Relaxed structures: P63/mmc Mg(10-10) on I4/mcm V5Si3(101)

6 cells of Mg(10-10) on 2 of V5Si3(101), with [1-210] along [010]; the film is strained by −0.2% and −0.9% in the plane and +0.5% along its normal. The learned potential PET-MAD placed the film on the substrate, for up to three pairs of terminations. DFT then relaxed up to 6 Å on each side of the interface, with the rest of the substrate held and the rest of the film rigid, and the same atoms of each slab alone.

The interface (Mg60Si36V60), relaxed in r2SCAN+rVV10:
156
Lattice="-6.2237 6.9644 0 -7.7932 -6.9644 0 0 0 38.4" pbc="T T F"
V -8.282 -4.001 6.886
V -7.497 2.963 6.886
Si -10.568 -3.152 7.078
Si -3.56 -3.152 7.078
Si -11.204 0.444 7.082
Si -4.196 0.444 7.082
V -7.421 -6.434 7.263
V -9.227 -1.072 7.343
V -2.218 -1.072 7.343
V -6.636 0.53 7.263
Si -6.976 -2.038 7.52
Si -6.191 4.926 7.52
V -5.834 -4.268 7.619
V -5.049 2.697 7.619
V -9.174 1.509 8.038
V -2.166 1.509 8.038
V -11.8 -1.522 8.549
V -4.791 -1.522 8.549
Si -7.813 -4.914 9.163
V -9.02 -2.743 9.178
Si -7.028 2.05 9.163
V -8.235 4.221 9.178
V -7.376 -0.348 9.29
V -6.592 6.616 9.29
Si -10.44 3.165 9.359
Si -3.432 3.165 9.359
V -11.817 1.045 9.542
V -4.808 1.045 9.542
Si -9.859 -0.47 9.748
Si -2.85 -0.47 9.748
V -6.49 -3.02 10.049
V -5.706 3.944 10.049
V -9.028 1.638 10.759
V -2.019 1.638 10.759
Si -12.705 -0.916 11.075
Si -5.696 -0.916 11.075
V -10.728 -2.381 11.351
V -3.72 -2.381 11.351
V -8.146 -1.03 11.445
V -7.361 5.934 11.445
Si -5.046 -4.487 11.458
Si -4.261 2.477 11.458
V -7.307 -5.597 11.585
V -6.522 1.367 11.585
Si -8.551 -3.459 11.791
Si -7.766 3.506 11.791
V -10.727 0.125 12.175
V -3.719 0.125 12.175
V -6.374 -2.881 12.8
V -5.59 4.083 12.8
Si -8.551 0.679 13.212
Si -1.545 0.674 13.223
V -9.806 2.827 13.438
V -2.783 2.827 13.425
Si -5.845 -5.221 13.547
V -8.932 -1.751 13.538
V -1.958 -1.75 13.545
Si -5.038 1.734 13.542
V -13.37 -0.384 13.646
V -6.356 -0.385 13.637
Si -11.386 -1.855 13.898
Si -4.396 -1.866 13.947
V -8.082 -4.41 14.284
V -7.282 2.56 14.25
V -10.607 0.267 14.871
V -3.594 0.252 14.919
Si -6.482 4.667 15.244
Si -7.245 -2.315 15.28
V -5.284 -3.817 15.517
V -4.494 3.161 15.488
Si -5.846 1.036 15.646
Si -6.649 -5.924 15.665
V -9.712 -2.468 15.657
V -8.944 4.531 15.722
V -8.039 -0.04 15.752
V -1.069 -0.045 15.78
Si -9.301 2.122 15.905
Si -2.292 2.098 15.924
V -12.308 -1.245 16.369
V -5.319 -1.236 16.435
V -7.118 2.702 16.882
V -7.946 -4.319 17.025
Si -10.108 -0.678 17.18
Si -3.148 -0.682 17.4
V -11.315 1.484 17.505
V -4.328 1.598 17.475
V -7.943 -1.576 17.736
V -7.194 5.247 17.714
V -10.511 -3.278 17.768
Si -5.962 -3.139 17.931
Si -13.596 0.292 17.88
Si -6.56 0.457 17.936
V -9.696 3.574 17.893
Si -5.142 3.911 17.953
V -8.879 1.146 18.187
V -1.862 1.22 18.302
Mg -10.71 -0.767 19.688
Mg -7.006 2.781 19.654
Mg -8.636 -3.257 19.85
Mg -4.585 0.294 19.846
Mg -6.597 -5.276 19.921
Mg -2.576 -1.755 20.051
Mg -3.797 3.138 20.392
Mg -5.875 5.611 20.471
Mg -5.62 -2.43 20.629
Mg -7.767 -0.18 20.562
Mg -9.859 2.175 20.599
Mg -1.682 0.992 21.061
Mg -5.798 1.584 22.442
Mg -9.719 -1.979 22.505
Mg -11.791 0.334 22.494
Mg -7.557 -4.211 22.616
Mg -3.741 -0.756 22.63
Mg -7.827 3.876 22.581
Mg -4.621 -3.686 23.427
Mg -6.717 -1.324 23.428
Mg -8.795 0.956 23.404
Mg -4.874 4.428 23.399
Mg -0.689 -0.234 23.532
Mg -2.836 2.151 23.522
Mg -6.577 -5.419 25.334
Mg -8.652 -3.097 25.334
Mg -2.681 -1.937 25.334
Mg -10.726 -0.776 25.334
Mg -4.755 0.385 25.334
Mg -6.83 2.706 25.334
Mg -5.666 -2.517 26.245
Mg -7.741 -0.195 26.245
Mg -1.77 0.965 26.245
Mg -9.815 2.126 26.245
Mg -3.844 3.287 26.245
Mg -5.919 5.608 26.245
Mg -7.614 -4.256 28.096
Mg -9.689 -1.934 28.096
Mg -3.717 -0.774 28.096
Mg -11.763 0.387 28.096
Mg -5.792 1.548 28.096
Mg -7.867 3.869 28.096
Mg -4.63 -3.678 28.963
Mg -6.704 -1.357 28.963
Mg -0.733 -0.196 28.963
Mg -8.779 0.965 28.963
Mg -2.808 2.125 28.963
Mg -4.882 4.447 28.963
Mg -6.579 -5.418 30.884
Mg -8.653 -3.096 30.884
Mg -2.682 -1.935 30.884
Mg -10.728 -0.775 30.884
Mg -4.757 0.386 30.884
Mg -6.831 2.708 30.884
Mg -5.667 -2.517 31.663
Mg -7.742 -0.195 31.663
Mg -1.77 0.966 31.663
Mg -9.816 2.126 31.663
Mg -3.845 3.287 31.663
Mg -5.92 5.609 31.663

The strained slab of P63/mmc Mg(10-10) alone (Mg60), relaxed in r2SCAN+rVV10:
60
Lattice="-6.2237 6.9644 0 -7.7932 -6.9644 0 0 0 25.6" pbc="T T F"
Mg -6.588 -5.446 6.929
Mg -8.662 -3.123 6.928
Mg -2.686 -1.962 6.925
Mg -10.737 -0.803 6.93
Mg -4.765 0.358 6.93
Mg -6.841 2.679 6.931
Mg -5.676 -2.544 7.702
Mg -7.753 -0.222 7.704
Mg -1.78 0.94 7.705
Mg -9.828 2.1 7.704
Mg -3.858 3.259 7.705
Mg -5.933 5.581 7.706
Mg -7.628 -4.289 9.628
Mg -9.704 -1.969 9.63
Mg -3.732 -0.808 9.629
Mg -11.78 0.352 9.629
Mg -5.808 1.513 9.629
Mg -7.883 3.834 9.63
Mg -4.646 -3.71 10.492
Mg -6.719 -1.388 10.492
Mg -0.75 -0.226 10.492
Mg -8.795 0.933 10.492
Mg -2.822 2.095 10.492
Mg -4.9 4.416 10.494
Mg -6.595 -5.453 12.346
Mg -8.669 -3.132 12.346
Mg -2.698 -1.971 12.346
Mg -10.744 -0.81 12.346
Mg -4.773 0.35 12.346
Mg -6.847 2.672 12.346
Mg -5.684 -2.551 13.258
Mg -7.758 -0.23 13.258
Mg -1.787 0.931 13.258
Mg -9.833 2.091 13.258
Mg -3.862 3.252 13.258
Mg -5.936 5.574 13.258
Mg -7.632 -4.29 15.108
Mg -9.706 -1.969 15.108
Mg -3.735 -0.808 15.108
Mg -11.781 0.353 15.108
Mg -5.809 1.513 15.108
Mg -7.884 3.835 15.108
Mg -4.647 -3.713 15.975
Mg -6.722 -1.391 15.975
Mg -0.751 -0.231 15.975
Mg -8.796 0.93 15.975
Mg -2.825 2.091 15.975
Mg -4.9 4.412 15.975
Mg -6.596 -5.452 17.896
Mg -8.671 -3.13 17.896
Mg -2.7 -1.97 17.896
Mg -10.745 -0.809 17.896
Mg -4.774 0.352 17.896
Mg -6.849 2.673 17.896
Mg -5.684 -2.551 18.675
Mg -7.759 -0.23 18.675
Mg -1.788 0.931 18.675
Mg -9.834 2.092 18.675
Mg -3.862 3.253 18.675
Mg -5.937 5.574 18.675

The interface (Mg60Si36V60), relaxed in r2SCAN+rVV10:
156
Lattice="-6.2237 6.9644 0 -7.7932 -6.9644 0 0 0 38.4" pbc="T T F"
Si -11.258 0.454 6.849
Si -4.25 0.454 6.849
Si -10.499 -3.182 6.974
Si -9.714 3.783 6.974
V -7.453 -6.593 7.101
V -9.26 -0.981 7.146
V -2.252 -0.981 7.146
V -6.668 0.372 7.101
V -5.781 -4.259 7.389
Si -7.049 -2.11 7.435
V -4.996 2.705 7.389
Si -6.264 4.855 7.435
V -9.212 1.423 7.859
V -2.204 1.423 7.859
V -11.825 -1.503 8.339
V -4.817 -1.503 8.339
Si -7.818 -4.881 8.879
Si -7.033 2.083 8.879
V -9.019 -2.71 9.055
V -7.37 -0.326 9.123
V -8.235 4.254 9.055
V -6.585 6.638 9.123
Si -10.443 3.171 9.16
Si -3.435 3.171 9.16
V -11.821 1.065 9.31
V -4.813 1.065 9.31
Si -9.872 -0.467 9.57
Si -2.864 -0.467 9.57
V -6.503 -3.03 9.874
V -5.719 3.934 9.874
V -9.023 1.644 10.551
V -2.015 1.644 10.551
Si -12.698 -0.913 10.882
Si -5.69 -0.913 10.882
V -10.727 -2.385 11.155
V -3.719 -2.385 11.155
Si -5.043 -4.495 11.262
V -8.144 -1.033 11.257
Si -4.259 2.469 11.262
V -7.359 5.931 11.257
V -7.304 -5.591 11.374
V -6.519 1.374 11.374
Si -8.548 -3.457 11.594
Si -7.764 3.507 11.594
V -10.727 0.125 11.982
V -3.719 0.125 11.982
V -6.374 -2.881 12.606
V -5.59 4.083 12.606
Si -8.551 0.702 12.99
Si -1.542 0.702 12.99
V -9.81 2.833 13.247
V -2.796 2.84 13.233
Si -5.844 -5.217 13.349
V -8.945 -1.738 13.346
V -1.943 -1.737 13.348
Si -5.054 1.738 13.33
V -13.378 -0.359 13.442
V -6.368 -0.373 13.426
Si -4.388 -1.854 13.726
Si -11.39 -1.842 13.709
V -8.093 -4.403 14.08
V -7.297 2.563 14.052
V -10.602 0.275 14.705
V -3.578 0.275 14.678
Si -7.271 -2.302 15.077
Si -6.487 4.655 15.064
V -4.492 3.154 15.247
V -5.304 -3.807 15.302
Si -5.869 1.046 15.428
Si -6.668 -5.895 15.461
V -9.715 -2.448 15.479
V -1.075 -0.029 15.539
V -8.928 4.506 15.479
V -8.069 -0.021 15.57
Si -9.336 2.135 15.758
Si -2.313 2.126 15.78
V -12.321 -1.228 16.144
V -5.298 -1.236 16.163
V -7.153 2.704 16.72
V -7.966 -4.231 16.805
Si -10.09 -0.742 17.139
Si -3.002 -0.721 17.105
V -4.305 1.39 17.229
V -11.347 1.403 17.308
V -7.812 -1.583 17.559
V -7.003 5.247 17.581
Si -7.504 -6.493 17.685
V -10.514 -3.23 17.715
Si -5.126 3.672 17.72
Si -6.585 0.535 17.762
V -9.724 3.667 17.78
Si -5.962 -3.26 17.869
V -8.899 1.203 18.069
V -2.005 1.254 18.224
V -12.197 -1.149 18.485
V -5.014 -1.117 18.461
Mg -7.023 2.969 19.54
Mg -8.388 -3.361 19.649
Mg -6.33 -5.493 19.881
Mg -2.594 -1.527 19.886
Mg -9.938 -0.76 19.864
Mg -4.386 0.986 20.049
Mg -7.247 -0.082 20.443
Mg -3.639 3.709 20.517
Mg -9.636 2.214 20.626
Mg -5.451 -2.517 20.782
Mg -5.978 5.696 20.791
Mg -1.583 1.192 21.034
Mg -11.574 0.329 22.513
Mg -5.693 1.796 22.535
Mg -7.354 -4.199 22.584
Mg -9.394 -1.927 22.58
Mg -3.597 -0.635 22.646
Mg -7.774 3.993 22.582
Mg -8.598 1.013 23.415
Mg -4.447 -3.634 23.495
Mg -6.507 -1.252 23.504
Mg -2.688 2.276 23.542
Mg -4.734 4.556 23.52
Mg -0.564 -0.093 23.574
Mg -6.403 -5.319 25.38
Mg -8.477 -2.997 25.38
Mg -2.506 -1.837 25.38
Mg -10.552 -0.676 25.38
Mg -4.581 0.485 25.38
Mg -6.655 2.806 25.38
Mg -5.492 -2.417 26.292
Mg -7.566 -0.095 26.292
Mg -1.595 1.065 26.292
Mg -9.641 2.226 26.292
Mg -3.67 3.387 26.292
Mg -5.744 5.708 26.292
Mg -7.44 -4.156 28.143
Mg -9.514 -1.834 28.143
Mg -3.543 -0.674 28.143
Mg -11.589 0.487 28.143
Mg -5.618 1.648 28.143
Mg -7.692 3.969 28.143
Mg -4.455 -3.578 29.01
Mg -6.53 -1.257 29.01
Mg -0.559 -0.096 29.01
Mg -8.604 1.065 29.01
Mg -2.633 2.225 29.01
Mg -4.708 4.547 29.01
Mg -6.404 -5.317 30.931
Mg -8.479 -2.996 30.931
Mg -2.508 -1.835 30.931
Mg -10.554 -0.674 30.931
Mg -4.582 0.486 30.931
Mg -6.657 2.808 30.931
Mg -5.493 -2.416 31.71
Mg -7.567 -0.095 31.71
Mg -1.596 1.066 31.71
Mg -9.642 2.226 31.71
Mg -3.671 3.387 31.71
Mg -5.745 5.709 31.71

The interface (Mg60Si36V60), relaxed in r2SCAN+rVV10:
156
Lattice="-6.2237 6.9644 0 -7.7932 -6.9644 0 0 0 38.4" pbc="T T F"
V -12.106 -1.633 6.673
V -5.097 -1.633 6.673
V -8.19 -4.049 7.214
V -7.405 2.916 7.214
Si -11.193 0.532 7.321
Si -4.185 0.532 7.321
Si -10.498 -3.228 7.444
Si -9.714 3.736 7.444
V -7.388 -6.491 7.671
V -9.318 -1.037 7.745
V -2.31 -1.037 7.745
V -6.604 0.473 7.671
V -5.819 -4.168 7.978
Si -7.077 -2.013 8.042
V -5.034 2.797 7.978
Si -6.292 4.952 8.042
V -9.167 1.495 8.465
V -2.159 1.495 8.465
V -11.813 -1.503 8.965
V -4.804 -1.503 8.965
Si -7.796 -4.89 9.523
Si -7.011 2.075 9.523
V -9.041 -2.736 9.636
V -8.257 4.229 9.636
V -7.396 -0.313 9.755
V -0.387 -0.313 9.755
Si -10.458 3.169 9.763
Si -3.45 3.169 9.763
V -11.812 1.055 9.915
V -4.803 1.055 9.915
Si -9.867 -0.459 10.183
Si -2.859 -0.459 10.183
V -6.517 -3.021 10.504
V -5.733 3.944 10.504
V -9.02 1.651 11.164
V -2.011 1.651 11.164
Si -12.706 -0.915 11.501
Si -5.698 -0.915 11.501
V -10.73 -2.393 11.773
V -3.721 -2.393 11.773
Si -5.047 -4.51 11.863
V -8.158 -1.028 11.863
V -1.15 -1.028 11.863
Si -4.262 2.455 11.863
V -7.301 -5.592 11.969
V -6.516 1.372 11.969
Si -8.551 -3.459 12.215
Si -7.766 3.506 12.215
V -10.727 0.125 12.599
V -3.719 0.125 12.599
V -6.374 -2.881 13.223
V -5.59 4.083 13.223
Si -8.558 0.684 13.633
Si -1.544 0.699 13.605
V -9.799 2.829 13.841
V -2.811 2.837 13.859
V -8.977 -1.735 13.963
V -13.377 -0.372 14.039
Si -12.053 1.745 13.957
Si -5.061 1.743 13.966
V -8.152 5.227 13.96
V -6.37 -0.379 14.06
Si -4.377 -1.849 14.311
Si -11.423 -1.854 14.368
V -8.079 -4.388 14.668
V -7.304 2.543 14.7
V -10.603 0.268 15.339
V -3.588 0.271 15.314
Si -7.245 -2.265 15.649
Si -6.449 4.633 15.656
V -5.291 -3.815 15.941
V -4.482 3.123 15.963
V -9.747 -2.445 16.117
V -1.035 -0.068 16.076
Si -12.869 1.023 16.058
Si -5.871 1.034 16.084
V -8.944 4.506 16.079
V -8.095 -0.042 16.192
Si -9.309 2.094 16.391
Si -2.273 2.079 16.395
V -5.199 -1.245 16.793
V -12.376 -1.228 16.893
V -7.843 -4.175 17.225
V -7.133 2.694 17.411
Si -2.931 -0.581 17.639
Si -10.178 -0.638 17.766
V -4.333 1.455 17.917
V -11.441 1.629 17.912
V -8.024 -1.8 18.141
V -7.049 5.208 18.108
Si -7.623 -6.47 18.238
V -10.444 -3.246 18.192
V -9.713 3.76 18.162
Si -6.578 0.236 18.251
Si -5.914 -3.01 18.41
Si -5.108 3.759 18.389
Mg -8.892 1.121 19.26
Mg -4.153 -0.853 19.893
Mg -7.903 -4.234 19.964
Mg -11.964 0.051 20.053
Mg -5.966 1.698 20.281
Mg -7.979 3.805 20.304
Mg -9.76 -1.784 20.461
Mg -1.069 -0.259 20.735
Mg -3.051 2.102 20.672
Mg -4.751 -3.982 20.76
Mg -6.919 -1.367 20.86
Mg -5.095 4.453 21.054
Mg -6.916 -5.567 22.684
Mg -8.974 -3.296 22.843
Mg -3.066 -2.084 22.763
Mg -5.056 0.227 22.765
Mg -7.196 2.513 22.845
Mg -11.114 -0.889 22.883
Mg -6.006 -2.692 23.61
Mg -8.111 -0.373 23.583
Mg -2.117 0.804 23.578
Mg -4.188 3.109 23.646
Mg -10.168 1.963 23.665
Mg -6.304 5.455 23.671
Mg -7.971 -4.426 25.539
Mg -10.046 -2.104 25.539
Mg -4.074 -0.944 25.539
Mg -12.12 0.217 25.539
Mg -6.149 1.378 25.539
Mg -8.224 3.699 25.539
Mg -4.985 -3.845 26.45
Mg -7.06 -1.524 26.45
Mg -1.089 -0.363 26.45
Mg -9.135 0.798 26.45
Mg -3.163 1.958 26.45
Mg -5.238 4.28 26.45
Mg -6.933 -5.584 28.301
Mg -9.008 -3.263 28.301
Mg -3.037 -2.102 28.301
Mg -11.082 -0.941 28.301
Mg -5.111 0.219 28.301
Mg -7.186 2.541 28.301
Mg -6.024 -2.685 29.168
Mg -8.098 -0.364 29.168
Mg -2.127 0.797 29.168
Mg -10.173 1.958 29.168
Mg -4.202 3.118 29.168
Mg -6.276 5.44 29.168
Mg -7.973 -4.424 31.089
Mg -10.047 -2.103 31.089
Mg -4.076 -0.942 31.089
Mg -12.122 0.219 31.089
Mg -6.151 1.379 31.089
Mg -8.225 3.701 31.089
Mg -4.986 -3.845 31.868
Mg -7.061 -1.524 31.868
Mg -1.09 -0.363 31.868
Mg -9.135 0.798 31.868
Mg -3.164 1.959 31.868
Mg -5.239 4.28 31.868
